Relaxed structures from a DFT study of B on Si's site at the stacking fault (4,1) on (0001) in SiC (P63mc); 4H polytype

They can include metastable forms, forms that only their symmetry keeps from distorting, and reference structures, such as a clean host or a free molecule. Many lattices were held, and may come from another functional. Learned potentials proposed many of the starting structures, and made any amorphous part.

A periodic cell with the fault and a point defect at one site (1 B, 108 C and 107 Si atoms, charge -1), relaxed in r2SCAN:
216
Lattice="9.2277 -5.3276 0 0 10.6552 0 0 0 22.6585" pbc="T T T"
Si 4.613 -2.658 0.012
Si 7.697 -2.666 0.012
Si 0.002 0 0.013
Si 3.076 0.028 0.049
Si 6.151 0 0.013
Si 1.563 2.649 0.049
Si 4.59 2.649 0.049
Si 7.684 2.661 0.012
Si 0.005 5.322 0.012
Si 3.076 5.326 0.014
Si 6.147 5.322 0.012
Si 1.54 7.998 0.012
C 7.706 -2.669 1.9
C 4.611 -2.648 1.899
C 6.155 -0.002 1.9
C 3.076 0.114 1.938
C 1.637 2.606 1.937
C 4.516 2.606 1.937
C 7.674 2.659 1.9
C 0.013 5.316 1.9
C 3.076 5.33 1.9
C 6.14 5.315 1.9
C 9.226 5.326 1.9
C 1.542 8.007 1.9
Si 6.152 -3.552 2.516
Si 7.692 -0.889 2.517
Si 1.565 -0.848 2.516
Si 4.588 -0.849 2.516
Si 0.049 1.778 2.516
B 3.076 1.775 2.529
Si 6.104 1.778 2.516
Si 1.56 4.396 2.516
Si 4.593 4.396 2.516
Si 7.689 4.438 2.517
Si 0.001 7.103 2.516
Si 3.077 7.105 2.517
C 3.076 1.775 4.294
C 6.152 -3.553 4.405
C 1.539 -0.887 4.405
C 4.614 -0.887 4.405
C 7.691 -0.889 4.406
C 0.002 1.775 4.405
C 6.151 1.775 4.405
C 1.54 4.438 4.405
C 4.613 4.438 4.405
C 7.69 4.439 4.406
C 0 7.103 4.405
C 3.076 7.104 4.406
Si 7.695 -4.439 5.027
Si 3.077 -1.772 5.027
Si 6.149 -1.773 5.027
Si 1.566 0.903 4.996
Si 4.587 0.903 4.996
Si 7.685 0.888 5.027
Si 0.004 3.549 5.027
Si 3.077 3.519 4.996
Si 6.149 3.549 5.027
Si 1.54 6.21 5.027
Si 4.613 6.21 5.027
Si 0.004 8.882 5.027
C 7.691 -4.44 6.927
C 3.076 -1.777 6.926
C 6.152 -1.776 6.927
C 1.544 0.891 6.913
C 4.609 0.891 6.913
C 7.689 0.887 6.927
C 3.077 3.545 6.913
C 0 3.552 6.926
C 6.153 3.552 6.926
C 1.539 6.214 6.926
C 4.614 6.214 6.927
C 0.001 8.879 6.927
Si 6.152 -3.552 7.545
Si 1.54 -0.884 7.539
Si 4.613 -0.884 7.539
Si 7.69 -0.889 7.545
Si 0.006 1.774 7.539
Si 3.076 1.775 7.541
Si 6.147 1.774 7.539
Si 1.542 4.435 7.539
Si 4.611 4.435 7.54
Si 7.69 4.439 7.545
Si 0 7.103 7.545
Si 3.076 7.103 7.545
C 6.152 -3.552 9.439
C 1.538 -0.887 9.436
C 4.614 -0.887 9.436
C 7.69 -0.888 9.439
C 0.002 1.775 9.436
C 3.076 1.776 9.438
C 6.151 1.775 9.436
C 1.539 4.439 9.436
C 4.613 4.439 9.436
C 7.69 4.439 9.439
C 0 7.103 9.439
C 3.076 7.103 9.439
Si 4.614 -2.663 10.062
Si 7.691 -2.665 10.062
Si 0.001 0 10.062
Si 3.076 0.001 10.061
Si 6.152 0 10.062
Si 1.539 2.663 10.061
Si 4.613 2.663 10.061
Si 7.689 2.663 10.061
Si 0.001 5.327 10.062
Si 3.076 5.327 10.062
Si 6.151 5.327 10.062
Si 1.538 7.992 10.061
C 4.614 -2.663 11.955
C 7.69 -2.664 11.955
C 0 0 11.955
C 3.076 0 11.955
C 6.152 0 11.955
C 1.538 2.664 11.955
C 4.614 2.664 11.955
C 7.69 2.664 11.955
C 0.001 5.327 11.955
C 3.076 5.328 11.955
C 6.151 5.328 11.955
C 1.538 7.992 11.955
Si 7.69 -4.44 12.581
Si 3.076 -1.775 12.581
Si 6.152 -1.776 12.581
Si 1.538 0.888 12.581
Si 4.614 0.888 12.581
Si 7.69 0.888 12.581
Si 0.001 3.551 12.581
Si 3.076 3.552 12.581
Si 6.152 3.552 12.581
Si 1.538 6.216 12.581
Si 4.614 6.216 12.581
Si 0 8.879 12.581
C 7.69 -4.44 14.471
C 3.076 -1.776 14.47
C 6.152 -1.776 14.471
C 1.538 0.888 14.47
C 4.614 0.888 14.47
C 7.69 0.888 14.471
C 0 3.552 14.471
C 3.076 3.552 14.47
C 6.152 3.552 14.471
C 1.538 6.216 14.471
C 4.614 6.216 14.471
C 0 8.879 14.471
Si 6.152 -3.552 15.105
Si 1.538 -0.888 15.104
Si 4.614 -0.888 15.104
Si 7.69 -0.888 15.105
Si 0 1.776 15.104
Si 3.076 1.776 15.104
Si 6.152 1.776 15.104
Si 1.538 4.44 15.104
Si 4.614 4.44 15.104
Si 7.69 4.44 15.105
Si 0 7.104 15.105
Si 3.076 7.104 15.105
C 6.152 -3.552 16.997
C 1.538 -0.888 16.996
C 4.614 -0.888 16.996
C 7.69 -0.888 16.997
C 0 1.776 16.996
C 3.076 1.776 16.995
C 6.152 1.776 16.996
C 1.538 4.44 16.996
C 4.614 4.44 16.996
C 7.69 4.44 16.998
C 0 7.104 16.997
C 3.076 7.103 16.997
Si 7.691 -4.439 17.633
Si 3.076 -1.775 17.632
Si 6.151 -1.775 17.633
Si 1.538 0.888 17.631
Si 4.614 0.888 17.631
Si 7.689 0.889 17.633
Si 0.001 3.551 17.632
Si 3.076 3.552 17.631
Si 6.152 3.552 17.632
Si 1.538 6.215 17.633
Si 4.614 6.215 17.633
Si 0.001 8.88 17.633
C 7.692 -4.439 19.524
C 3.076 -1.776 19.522
C 6.15 -1.775 19.524
C 1.539 0.888 19.519
C 4.614 0.888 19.519
C 7.688 0.889 19.524
C 0.001 3.551 19.522
C 3.076 3.551 19.519
C 6.152 3.552 19.522
C 1.538 6.213 19.523
C 4.615 6.213 19.523
C 0.002 8.88 19.524
Si 6.152 -3.552 20.155
Si 1.541 -0.885 20.159
Si 4.611 -0.885 20.159
Si 7.69 -0.888 20.153
Si 0.005 1.777 20.159
Si 3.076 1.776 20.153
Si 6.148 1.777 20.159
Si 1.54 4.435 20.159
Si 4.613 4.435 20.159
Si 7.691 4.44 20.153
Si 0 7.103 20.155
Si 3.076 7.103 20.153
C 6.152 -3.552 22.037
C 1.544 -0.882 22.04
C 4.609 -0.882 22.04
C 7.691 -0.889 22.034
C 0.009 1.777 22.041
C 3.076 1.775 22.02
C 6.144 1.777 22.04
C 1.541 4.432 22.04
C 4.612 4.432 22.04
C 7.689 4.439 22.034
C 0 7.103 22.037
C 3.076 7.104 22.034

A periodic cell with the fault and a point defect at one site (1 B, 108 C and 107 Si atoms, charge -1), relaxed in r2SCAN:
216
Lattice="9.2277 -5.3276 0 0 10.6552 0 0 0 22.6585" pbc="T T T"
Si 4.612 -2.663 -0.001
Si 7.714 -2.705 -0.002
Si 3.029 -0.001 -0.002
Si 6.152 -0.001 0
Si 1.515 2.623 -0.002
Si 4.616 2.665 -0.001
Si 7.713 2.704 -0.002
Si 0 5.324 -0.001
Si 3.076 5.327 0
Si 6.199 5.327 -0.002
Si 1.515 8.032 -0.002
C 0 -0.001 1.78
C 4.613 -2.664 1.894
C 7.689 -2.666 1.893
C 3.075 0.002 1.893
C 6.152 -0.001 1.894
C 1.54 2.661 1.893
C 4.616 2.664 1.893
C 7.692 2.663 1.893
C 0 5.326 1.894
C 3.076 5.327 1.894
C 6.153 5.329 1.893
C 1.536 7.99 1.893
Si 6.154 -3.553 2.509
Si 1.51 -0.873 2.473
Si 4.609 -0.886 2.508
Si 7.69 -0.894 2.508
Si 0 1.743 2.473
Si 3.075 1.774 2.509
Si 6.157 1.778 2.508
Si 1.538 4.433 2.508
Si 4.619 4.442 2.508
Si 7.718 4.455 2.473
Si 0 7.105 2.509
Si 3.071 7.106 2.508
C 6.151 -3.552 4.403
C 1.532 -0.885 4.386
C 4.614 -0.888 4.402
C 7.69 -0.89 4.401
C 0 1.768 4.386
C 3.077 1.776 4.403
C 6.153 1.776 4.402
C 1.539 4.438 4.401
C 4.615 4.44 4.401
C 7.696 4.442 4.386
C 0 7.102 4.403
C 3.075 7.103 4.401
Si 7.693 -4.442 5.02
Si 3.069 -1.772 5.019
Si 6.151 -1.777 5.027
Si 1.535 0.885 5.02
Si 4.614 0.889 5.027
Si 7.691 0.887 5.027
Si 0 3.543 5.019
Si 3.077 3.551 5.027
Si 6.158 3.555 5.019
Si 1.537 6.214 5.027
Si 4.614 6.216 5.027
Si 0 8.883 5.02
C 7.69 -4.44 6.923
C 3.074 -1.775 6.922
C 6.151 -1.776 6.926
C 1.538 0.888 6.923
C 4.614 0.888 6.926
C 7.69 0.887 6.926
C 0 3.549 6.922
C 3.076 3.551 6.926
C 6.154 3.552 6.922
C 1.538 6.215 6.926
C 4.613 6.216 6.926
C 0 8.88 6.923
Si 6.152 -3.553 7.546
Si 1.537 -0.888 7.545
Si 4.613 -0.888 7.546
Si 7.69 -0.889 7.546
Si 0 1.774 7.546
Si 3.075 1.775 7.546
Si 6.153 1.776 7.546
Si 1.537 4.438 7.546
Si 4.615 4.439 7.546
Si 7.691 4.44 7.546
Si 0 7.104 7.546
Si 3.075 7.104 7.546
C 6.152 -3.552 9.439
C 1.538 -0.888 9.439
C 4.614 -0.888 9.439
C 7.69 -0.888 9.439
C 0 1.776 9.439
C 3.075 1.776 9.439
C 6.152 1.776 9.439
C 1.537 4.439 9.439
C 4.614 4.44 9.439
C 7.69 4.44 9.439
C 0 7.104 9.439
C 3.076 7.104 9.439
Si 4.614 -2.664 10.066
Si 7.69 -2.664 10.066
Si 0 0 10.066
Si 3.076 0 10.066
Si 6.152 0 10.065
Si 1.538 2.664 10.066
Si 4.613 2.664 10.066
Si 7.69 2.664 10.066
Si 0 5.328 10.066
Si 3.075 5.328 10.065
Si 6.152 5.327 10.066
Si 1.538 7.992 10.066
C 4.614 -2.664 11.957
C 7.69 -2.664 11.956
C 0 0 11.956
C 3.076 0 11.956
C 6.152 0 11.956
C 1.537 2.664 11.956
C 4.613 2.664 11.956
C 7.689 2.664 11.956
C 0 5.328 11.957
C 3.075 5.328 11.956
C 6.151 5.328 11.956
C 1.538 7.992 11.956
Si 7.689 -4.44 12.585
Si 3.076 -1.776 12.585
Si 6.152 -1.776 12.585
Si 1.538 0.888 12.585
Si 4.614 0.888 12.585
Si 7.69 0.888 12.585
Si 0 3.552 12.585
Si 3.075 3.552 12.585
Si 6.151 3.552 12.585
Si 1.538 6.216 12.586
Si 4.613 6.215 12.585
Si 0 8.88 12.585
C 7.689 -4.44 14.472
C 3.076 -1.776 14.472
C 6.152 -1.776 14.473
C 1.538 0.888 14.471
C 4.614 0.888 14.473
C 7.69 0.888 14.473
C 0 3.552 14.472
C 3.076 3.552 14.473
C 6.152 3.552 14.472
C 1.538 6.215 14.473
C 4.613 6.215 14.473
C 0 8.879 14.471
Si 6.152 -3.552 15.109
Si 1.538 -0.888 15.109
Si 4.613 -0.888 15.11
Si 7.69 -0.888 15.11
Si 0 1.775 15.108
Si 3.075 1.775 15.109
Si 6.152 1.777 15.11
Si 1.537 4.439 15.11
Si 4.614 4.439 15.11
Si 7.69 4.44 15.109
Si 0 7.104 15.109
Si 3.076 7.105 15.11
C 6.152 -3.552 16.998
C 1.536 -0.887 16.997
C 4.612 -0.888 17
C 7.691 -0.89 17
C 0 1.774 16.996
C 3.075 1.775 16.998
C 6.153 1.778 17
C 1.537 4.438 17
C 4.616 4.439 17
C 7.691 4.44 16.997
C 0 7.104 16.998
C 3.075 7.105 17
Si 7.692 -4.441 17.639
Si 3.07 -1.772 17.642
Si 6.15 -1.776 17.635
Si 1.536 0.887 17.639
Si 4.614 0.889 17.634
Si 7.69 0.887 17.634
Si 0 3.544 17.642
Si 3.077 3.551 17.635
Si 6.158 3.555 17.642
Si 1.537 6.214 17.635
Si 4.613 6.217 17.634
Si 0 8.882 17.639
C 7.69 -4.44 19.522
C 3.064 -1.769 19.533
C 6.149 -1.776 19.522
C 1.537 0.887 19.522
C 4.616 0.89 19.522
C 7.691 0.885 19.522
C 0 3.538 19.534
C 3.079 3.552 19.522
C 6.164 3.558 19.533
C 1.537 6.212 19.522
C 4.612 6.218 19.522
C 0 8.88 19.522
Si 6.154 -3.553 20.151
Si 1.517 -0.876 20.192
Si 4.608 -0.887 20.153
Si 7.691 -0.894 20.153
Si 0 1.751 20.192
Si 3.073 1.774 20.151
Si 6.156 1.78 20.153
Si 1.536 4.433 20.153
Si 4.62 4.441 20.153
Si 7.711 4.452 20.192
Si 0 7.106 20.151
Si 3.072 7.108 20.153
C 6.149 -3.551 22.03
C 4.599 -0.883 22.034
C 7.693 -0.904 22.034
C 3.079 1.777 22.03
C 6.164 1.786 22.034
C 1.535 4.423 22.034
C 4.629 4.445 22.034
C 0 7.1 22.03
C 3.064 7.113 22.034
C 1.443 -0.833 22.071
C 0 1.665 22.071
C 7.786 4.495 22.071
B 0 10.654 22.656
